Relaxed structures: amorphous Zr48Ta42Hf10 oxide

A learned potential made each cell by melting and quenching, and DFT then relaxed it at 0 K.

A cell of the glass, with its volume free (Hf3O71Ta14Zr15), relaxed in r2SCAN+rVV10:
103
Lattice="10.8062 0 0 0 10.8062 0 0 0 10.8062" pbc="T T T"
Zr 4.029 5.515 0.053
O 7.431 9.582 0.075
O 9.858 10.503 0.094
O 0.871 1.773 0.306
O 8.544 2.044 0.517
Ta 7.104 3.563 0.456
O 7.832 5.478 0.523
O 3.736 1.747 0.783
O 2.211 5.212 1.043
O 5.016 9.211 1.098
Ta 2.102 3.19 1.212
O 5.494 4.484 1.22
Hf 1.236 7.088 1.394
Ta 8.899 9.093 1.372
Zr 0.906 10.708 1.377
O 10.207 6.063 1.484
O 6.374 2.068 1.678
O 2.496 9.114 1.706
O 10.761 8.854 1.866
O 8.205 3.785 2.312
O 4.174 6.784 2.342
O 8.115 7.666 2.29
O 10.289 0.952 2.522
O 2.013 1.394 2.482
Ta 8.415 5.741 2.502
O 3.476 3.536 2.579
Zr 8.268 1.718 2.746
O 0.779 3.523 2.712
O 8.141 10.335 2.71
Zr 4.64 1.82 2.759
Ta 4.462 8.59 2.827
O 4.188 10.599 3.223
Zr 4.924 5.045 3.322
O 1.548 6.536 3.266
O 6.758 5.768 3.42
Ta 0.541 2.026 3.804
O 6.003 8.667 3.803
O 9.525 5.792 4.043
O 6.774 1.21 4.157
O 5.448 3.325 4.217
O 9.458 2.317 4.396
O 1.298 0.164 4.502
O 3.201 8.598 4.454
Hf 7.278 10.04 4.633
O 3.875 1.51 4.921
O 3.738 5.713 4.914
Ta 3.055 10.606 4.871
Ta 2.013 6.964 4.979
O 0.621 8.196 5.266
O 8.235 8.475 5.526
O 8.993 0.009 5.674
O 0.766 2.475 5.706
O 0.914 5.367 5.695
Zr 5.709 2.115 5.912
Ta 9.78 5.591 5.865
O 5.893 10.527 6.066
O 7.829 5.469 6.215
O 5.592 6.826 6.504
Zr 10.134 9.158 6.494
Zr 9.686 1.724 6.565
O 7.632 2.364 6.717
O 2.736 6.908 6.837
O 3.22 10.361 6.758
O 3.168 3.92 6.923
O 9.687 3.96 6.893
Ta 4.262 5.534 6.895
O 5.692 4.12 6.997
O 9.707 7.066 6.982
Zr 7.419 7.395 7.008
O 0.209 0.166 7.159
Zr 1.27 3.856 7.269
O 4.914 1.557 7.765
Zr 7.581 4.114 7.754
Hf 5.158 10.187 7.935
O 0.89 8.691 7.983
O 8.817 9.166 8.174
Zr 1.802 10.523 8.265
O 6.259 8.485 8.425
O 0.257 2.586 8.46
O 0.794 5.429 8.457
O 9.148 1.299 8.736
O 2.559 1.576 8.734
O 7.796 6.195 8.737
O 6.794 0.23 8.752
O 3.859 5.845 8.79
Zr 1.936 7.121 8.755
O 3.471 8.929 8.799
Ta 8.4 10.492 9.405
Ta 4.163 2.005 9.587
O 8.607 3.845 9.599
O 5.96 3.168 9.753
O 4.484 0.068 9.875
Ta 10.133 2.464 10.13
Zr 7.033 7.566 10.109
Zr 9.808 5.805 10.238
O 3.187 3.625 10.251
O 0.527 7.13 10.269
O 1.834 10.239 10.364
O 2.895 7.401 10.722
O 9 7.73 10.688
Ta 3.516 9.299 10.741
O 0.059 4.069 10.795
O 5.453 6.861 10.802

A cell of the glass, with its volume free (Hf3O66Ta12Zr15), relaxed in r2SCAN+rVV10:
96
Lattice="10.7548 0 0 0 10.7548 0 0 0 10.7548" pbc="T T T"
Zr 3.288 1.619 0.195
O 10.194 2.713 0.478
O 4.84 2.887 0.513
O 6.614 5.934 0.516
Ta 6.939 10.103 0.593
O 4.055 5.406 0.841
Hf 8.274 2.307 0.973
O 0.942 6.082 0.956
Ta 1.809 9.533 1.028
O 2.142 3.082 1.133
Ta 5.705 4.357 1.177
O 1.094 0.435 1.368
O 8.166 8.946 1.558
Zr 9.871 7.247 1.868
O 7.173 0.867 1.994
Hf 2.222 4.921 2.034
O 3.61 0.846 2.094
Zr 0.417 2.207 2.206
O 7.199 3.641 2.345
O 0.551 8.648 2.272
O 5.756 9.626 2.264
O 3.09 8.972 2.353
O 9.252 2.03 2.872
O 8.977 5.472 2.958
O 0.712 3.952 3.115
O 5.229 4.726 3.126
O 3.137 6.478 3.14
O 6.661 6.793 3.164
Ta 4.493 10.566 3.336
Zr 7.116 8.624 3.544
O 0.649 6.533 3.594
O 9.146 7.879 3.717
O 3.014 4.026 3.838
Ta 7.109 5.044 3.781
Zr 1.938 8.123 3.841
Zr 7.651 1.407 4.056
O 5.612 1.016 4.173
O 0.942 1.524 4.302
O 8.391 10.273 4.344
Ta 3.915 5.544 4.661
Ta 9.937 5.904 4.707
O 5.28 9.072 4.676
O 3.029 10.06 4.656
O 7.19 3.328 4.925
O 0.514 9.493 4.953
Zr 1.482 3.396 5.147
O 8.11 5.706 5.343
O 5.676 5.645 5.377
O 3.163 7.382 5.429
O 10.531 4.382 5.53
Ta 9.382 8.967 5.489
Ta 1.597 0.326 5.706
O 7.549 8.175 5.665
O 10.201 7.278 5.967
O 2.761 1.825 6.105
O 2.976 4.747 6.159
O 7.933 1.356 6.274
Ta 4.18 8.963 6.262
Ta 6.979 3.037 6.866
Zr 6.86 6.612 6.922
O 5.166 3.301 6.96
O 0.423 0.546 7.123
O 2.483 9.756 7.131
O 5.17 7.788 7.24
O 4.975 10.488 7.151
O 1.158 3.226 7.274
O 9.167 9.519 7.261
O 7.699 4.563 7.643
Zr 3.155 3.312 7.729
Zr 8.653 0.585 8.291
O 8.303 7.066 8.258
O 0.469 7.436 8.324
O 9.364 2.401 8.437
O 6.783 1.824 8.459
Ta 5.511 0.497 8.792
O 6.043 5.983 8.823
Zr 1.364 10.439 8.828
O 4.029 1.799 8.9
O 7.042 10.037 9.047
Zr 0.221 3.217 9.146
Zr 9.686 8.283 9.084
O 2.209 4.479 9.205
O 10.164 10.311 9.334
O 10.167 5.02 9.448
O 1.573 1.583 9.522
Zr 8.027 5.467 9.677
Hf 1.37 6.294 9.696
O 3.096 7.231 9.695
Zr 4.977 6.921 10.247
O 2.865 10.272 10.304
O 0.817 8.619 10.445
O 8.22 0.694 10.534
O 7.36 3.701 10.583
O 5.284 0.384 10.686
O 9.16 7.053 10.72
O 5.883 8.565 10.707

A cell of the glass, with its volume free (Hf3O71Ta14Zr15), relaxed in r2SCAN+rVV10:
103
Lattice="10.8347 0 0 0 10.8347 0 0 0 10.8347" pbc="T T T"
Zr 10.689 2.184 0.204
Ta 2.706 5.008 0.315
O 8.823 9.021 0.31
O 0.909 8.966 0.442
O 1.461 1.078 0.537
Ta 2.209 10.258 0.591
O 1.317 3.719 0.659
Zr 5.802 2.663 1.018
O 4.108 10.082 1.043
O 1.031 6.043 1.14
O 3.347 6.818 1.211
Hf 10.427 7.73 1.233
O 6.167 6.153 1.412
O 4.014 4.081 1.485
O 7.296 1.378 1.574
O 9.732 3.506 1.645
O 9.697 1.05 1.699
Zr 8.261 10.311 1.832
O 7.162 3.689 2.263
O 4.583 1.775 2.376
Zr 0.341 4.698 2.463
O 9.706 6.257 2.468
O 6.379 9.79 2.61
O 9.561 9.011 2.727
O 2.111 10.37 2.724
Ta 8.588 2.405 2.866
Ta 3.119 7.064 2.988
O 1.227 7.915 3.012
Zr 4.242 10.759 3.042
O 1.481 2.85 3.102
Zr 6.468 5.376 3.343
Zr 3.536 3.238 3.409
O 2.49 5.303 3.477
O 4.909 6.698 3.625
O 7.456 7.133 3.553
O 3.789 8.785 3.669
O 8.375 0.722 3.873
O 10.136 2.805 4.239
O 5.272 3.8 4.242
Zr 9.419 7.432 4.163
Hf 6.094 8.556 4.164
Ta 1.478 9.373 4.334
O 3.165 1.251 4.43
O 0.083 5.365 4.482
O 7.996 3.767 4.612
O 0.439 0.307 4.672
Ta 1.081 2.153 4.883
O 5.126 10.484 4.908
O 7.927 8.972 5.124
O 2.238 7.538 5.24
O 10.634 8.85 5.169
O 2.592 3.529 5.264
O 6.354 5.619 5.532
Zr 9.27 10.523 5.463
Zr 1.884 5.454 5.677
O 8.893 6.42 5.744
Hf 9.638 4.418 5.797
O 2.627 9.783 5.859
Zr 6.393 3.676 6.027
O 5.566 8.072 6.129
Ta 3.926 0.592 6.283
O 5.358 1.844 6.362
O 3.781 6.158 6.402
O 0.429 3.275 6.458
O 1.978 1.343 6.561
O 9.141 1.447 6.569
Ta 3.715 8.193 6.596
O 0.253 5.915 6.929
Zr 7.211 6.902 6.884
O 8.124 4.806 7.254
O 2.305 4.621 7.533
O 4.429 9.98 7.517
O 8.93 10.039 7.479
O 5.038 4.078 7.616
O 7.327 2.645 7.844
Ta 2.029 2.745 7.97
O 3.628 1.571 8.156
Ta 8.483 0.968 8.327
Ta 3.941 5.524 8.327
O 3.509 7.617 8.325
O 0.166 8.255 8.267
O 5.871 6.345 8.363
O 8.087 7.908 8.429
Zr 5.479 2.301 8.708
O 6.689 0.386 8.78
Ta 0.332 6.321 8.791
O 0.762 2.254 9.121
Zr 8.213 4.189 9.193
O 10.201 4.757 9.198
Ta 9.473 8.925 9.172
O 3.215 3.782 9.53
O 2.038 6.052 9.549
O 9.695 0.03 9.595
O 2.88 10.103 9.677
O 8.986 2.358 9.752
Zr 4.864 10.153 9.755
O 6.343 3.563 10.107
O 4.469 5.718 10.215
O 7.812 5.852 10.196
O 10.052 7.162 10.168
O 5.896 8.538 10.338
O 5.062 1.285 10.478
Ta 6.156 6.664 10.475

A cell of the glass, with its volume free (Hf4O68Ta12Zr15), relaxed in r2SCAN+rVV10:
99
Lattice="10.8326 0 0 0 10.8326 0 0 0 10.8326" pbc="T T T"
Ta 2.091 3.005 0.162
O 6.988 3.923 0.208
Hf 10.671 5.194 0.29
O 2.082 5.116 0.455
O 7.386 1.11 0.682
O 7.83 6.793 0.774
O 0.209 3.294 1.106
O 10.087 0.647 1.238
Zr 7.901 10.133 1.197
O 3.242 7.354 1.396
Hf 4.079 9.373 1.355
O 5.077 2.687 1.517
Ta 7.258 5.226 1.525
O 5.414 5.849 1.503
O 9.229 4.935 1.915
O 2.488 2.537 2.012
O 5.998 9.634 2.02
O 2.055 9.321 2.123
O 0.44 6.448 2.227
O 9.173 8.725 2.216
Ta 10.729 2.026 2.521
O 3.766 0.175 2.721
Ta 1.903 7.47 2.838
Ta 4.212 2.15 3.062
O 9.09 2.414 3.264
O 7.968 10.603 3.339
Zr 4.851 6.275 3.399
O 4.359 8.295 3.394
O 6.937 5.193 3.487
O 0.688 0.743 3.61
O 5.836 1.293 3.643
O 2.87 5.944 3.628
O 0.614 3.585 3.7
Zr 10.262 5.257 3.724
O 4.305 3.97 3.805
Ta 8.829 8.858 4.008
Zr 2.218 10.315 4.014
Zr 5.678 9.962 4.117
Hf 7.74 1.441 4.415
O 1.584 8.415 4.414
O 9.609 7.163 4.527
O 7.056 8.437 4.471
Zr 2.382 4.074 4.666
O 2.968 1.998 4.768
O 9.015 4.783 5.245
O 0.917 5.69 5.207
O 9.945 9.858 5.211
O 3.959 10.353 5.225
O 5.558 6.182 5.315
O 6.91 2.994 5.414
Ta 7.075 4.87 5.476
O 6.601 0.176 5.743
O 1.589 0 6.073
O 8.773 1.14 6.179
Ta 10.544 0.333 6.521
O 2.939 4.504 6.55
Zr 9.723 6.584 6.549
Ta 3.341 0.801 6.659
O 4.919 1.953 6.801
O 0.184 2.161 6.759
O 7.682 6.252 6.75
O 3.655 7.344 6.789
Zr 2.041 6.354 7.049
O 0.586 7.828 7.07
O 5.931 4.593 7.194
Zr 6.93 1.58 7.267
Hf 5.462 6.674 7.37
O 10.78 5.253 7.545
O 8.302 3.246 7.711
O 2.616 2.143 7.756
O 6.024 8.536 7.924
Zr 4.125 3.501 8.025
O 3.868 10.432 8.029
Zr 10.331 3.352 8.224
O 9.219 7.86 8.155
O 10.546 10.256 8.151
O 6.45 0.399 8.833
O 4.135 5.567 8.751
O 6.01 2.848 8.929
Zr 7.336 4.44 9.043
Ta 0.228 8.262 8.988
O 1.816 7.014 9.113
O 6.713 6.359 9.162
Ta 5.257 9.728 9.16
O 9.875 1.64 9.339
O 0.881 3.853 9.644
O 9.228 4.684 9.777
Zr 8.066 7.758 9.842
O 3.735 3.042 10.048
O 1.125 9.544 10.026
O 4.21 8.402 10.225
Ta 10.662 0.235 10.255
O 10.31 7.091 10.331
Zr 3.317 6.461 10.396
O 9.289 9.603 10.372
O 6.8 9.165 10.454
O 1.468 1.279 10.56
Zr 5.766 1.816 10.713
O 4.629 0.059 10.796

A cell of the glass, with its volume free (Hf3O71Ta14Zr15), relaxed in r2SCAN+rVV10:
103
Lattice="10.9086 0 0 0 10.9086 0 0 0 10.9086" pbc="T T T"
O 8.275 0.5 0.081
O 1.962 6.127 0.114
O 4.706 6.67 0.094
O 7.476 9.101 0.137
O 0.243 1.736 0.327
Zr 7.319 2.309 0.546
O 10.207 10.108 0.535
Zr 0.058 8.122 0.62
O 3.358 8.734 0.715
Zr 6.224 5.317 0.879
Zr 5.601 8.725 0.959
Ta 1.89 2.257 1.215
O 2.33 0.426 1.412
Ta 9.953 4.622 1.354
O 8.89 3.075 1.518
Ta 8.51 10.247 1.626
O 0.818 3.868 1.712
Zr 3.074 6.63 1.675
O 6.132 3.475 1.778
O 10.711 6.389 1.781
O 9.231 8.347 1.918
O 4.863 10.355 1.867
O 8.199 5.683 1.982
O 6.28 7.098 1.967
O 7.239 0.825 2.126
O 4.48 5.25 2.125
O 1.405 8.206 2.295
O 3.103 2.926 2.633
Zr 2.851 9.841 2.62
O 7.11 9.262 2.719
Ta 7.936 7.394 3.026
O 3.98 7.983 3.181
O 9.604 10.782 3.155
O 0.786 1.916 3.312
O 2.119 5.735 3.398
Hf 5.883 0.233 3.502
Zr 4.841 3.71 3.536
Zr 0.334 6.821 3.765
Zr 1.651 3.786 3.94
O 10.584 4.719 3.893
O 5.701 2.072 4.12
O 1.433 10.379 4.124
O 3.98 10.71 4.208
O 9.302 7.197 4.314
Ta 10.701 0.761 4.374
O 6.713 7.397 4.734
O 9.548 2.157 5.016
O 5.319 5.256 4.987
Zr 4.537 7.268 5
O 6.862 10.402 5.05
O 3.377 3.633 5.09
O 8.098 4.909 5.129
O 1.227 7.814 5.251
Ta 9.752 4.041 5.616
O 0.8 3.25 5.803
Zr 2.734 10.578 5.78
O 3.537 8.698 6.017
O 9.473 10.374 6.098
O 0.766 0.606 6.186
O 3.153 6.219 6.275
Ta 7.286 6.192 6.276
O 10.678 5.535 6.377
Ta 7.551 10.611 6.719
Zr 4.382 4.491 6.784
Ta 1.89 7.608 7.003
O 3.131 1.188 7.082
O 5.598 7.073 7.08
O 6.536 4.786 7.33
O 7.758 1.428 7.355
O 10.833 8.216 7.446
O 5.567 10.771 7.396
Hf 1.389 2.355 7.464
O 5.361 2.737 7.489
O 9.069 3.904 7.473
O 1.874 9.643 7.539
Ta 10.792 10.086 7.486
O 8.525 6.651 7.613
O 7.441 9.007 7.669
O 2.914 3.567 7.862
O 1.342 6.258 8.346
Ta 4.769 1.147 8.385
Hf 7.318 3.134 8.385
Zr 10.271 5.584 8.409
O 0.38 0.879 8.607
O 3.304 7.89 8.557
O 0.616 3.813 8.728
O 4.211 5.394 8.806
O 9.46 10.148 8.887
Ta 5.119 7.08 9.005
Zr 8.269 8.264 9.324
O 3.443 0.259 9.547
Zr 2.304 4.742 9.523
O 8.856 2.333 9.65
O 6.066 1.629 9.701
O 6.867 6.806 9.724
O 5.106 8.926 9.791
Ta 3.029 9.357 9.803
O 9.937 7.336 9.903
Ta 9.981 0.88 10.097
O 1.234 9.085 10.118
O 6.916 4.068 10.247
O 9.906 4.857 10.468
O 2.748 3.058 10.68

A cell of the glass, with its volume free (Hf3O66Ta12Zr15), relaxed in r2SCAN+rVV10:
96
Lattice="10.5144 0 0 0 10.5144 0 0 0 10.5144" pbc="T T T"
O 10.102 10.073 0.061
O 4.788 6.196 0.206
O 0.19 3.982 0.328
O 1.509 6.785 0.527
Ta 3.325 7.498 0.548
O 7.305 7.653 0.557
Ta 6.72 5.798 0.734
O 4.489 8.983 0.697
O 2.634 1.729 0.811
O 8.423 4.892 0.945
Hf 6.272 10.045 1.018
O 7.044 1.525 1.148
Zr 4.74 2.647 1.189
O 3.166 3.998 1.24
O 9.681 7.99 1.356
O 9.477 2.018 1.47
Zr 3.003 10.429 1.457
O 5.988 4.243 1.738
O 2.235 8.67 2.081
O 8.109 10.031 2.085
O 4.829 0.65 2.151
Zr 10.107 4.02 2.266
Zr 0.743 7.26 2.371
O 3.642 6.66 2.465
O 1.177 5.282 2.653
Zr 8.102 8.076 2.738
O 6.072 8.794 2.744
O 6.697 6.452 2.792
Zr 8.169 1.333 3.047
Hf 3.124 4.716 3.052
O 0.947 2.795 3.192
O 9.405 6.379 3.245
O 2.698 0.782 3.379
O 4.373 2.924 3.396
O 8.416 3.412 3.399
O 9.919 0.703 3.874
Zr 6.867 4.646 3.862
Zr 4.984 7.566 3.898
O 6.477 1.116 4.121
Ta 4.602 0.895 4.195
O 4.858 5.318 4.312
Ta 1.07 1.308 4.359
O 1.043 7.355 4.441
O 8.486 8.614 4.719
O 4.608 9.586 4.768
O 1.454 9.962 4.934
O 2.533 4.342 4.996
Zr 9.728 6.616 5.24
O 7.833 5.784 5.313
O 6.507 3.422 5.446
O 10.402 4.741 5.415
O 6.007 7.416 5.629
O 3.982 1.742 5.761
Zr 4.412 3.775 5.79
O 0.976 2.253 6.036
O 3.442 7.801 6.023
Ta 1.613 8.486 5.999
O 8.543 0.941 6.208
O 10.223 8.308 6.398
Ta 1.253 4.086 6.516
Ta 8.563 9.536 6.547
O 6.694 9.657 6.775
Ta 5.029 8.655 6.872
Zr 7.586 2.54 6.986
O 1.284 6.353 7.095
O 5.32 5.017 7.17
Zr 7.016 6.174 7.214
O 3.074 3.994 7.373
O 1.747 9.728 7.437
O 8.261 4.415 7.486
O 5.768 2.171 7.631
O 8.177 7.781 7.768
O 4.347 10.161 7.846
O 5.439 7.376 8.16
O 9.536 10.061 8.18
O 0.365 4.156 8.273
Ta 4.341 1.377 8.585
O 2.425 1.535 8.652
Zr 4.234 5.301 8.855
Ta 1.077 6.41 9.003
Ta 0.967 10.373 9.034
O 8.27 2.367 9.115
O 3.058 7.197 9.134
O 0.514 8.267 9.098
O 6.917 5.342 9.398
O 9.683 6.284 9.441
Zr 9.038 4.347 9.456
O 2.334 4.967 9.512
O 0.204 1.641 9.604
O 4.357 3.276 9.65
Zr 9.04 8.406 9.775
O 7.622 10.078 9.977
Hf 1.83 3.065 10.055
O 4.98 0.841 10.241
O 2.28 9.721 10.194
Ta 8.88 1.076 10.447
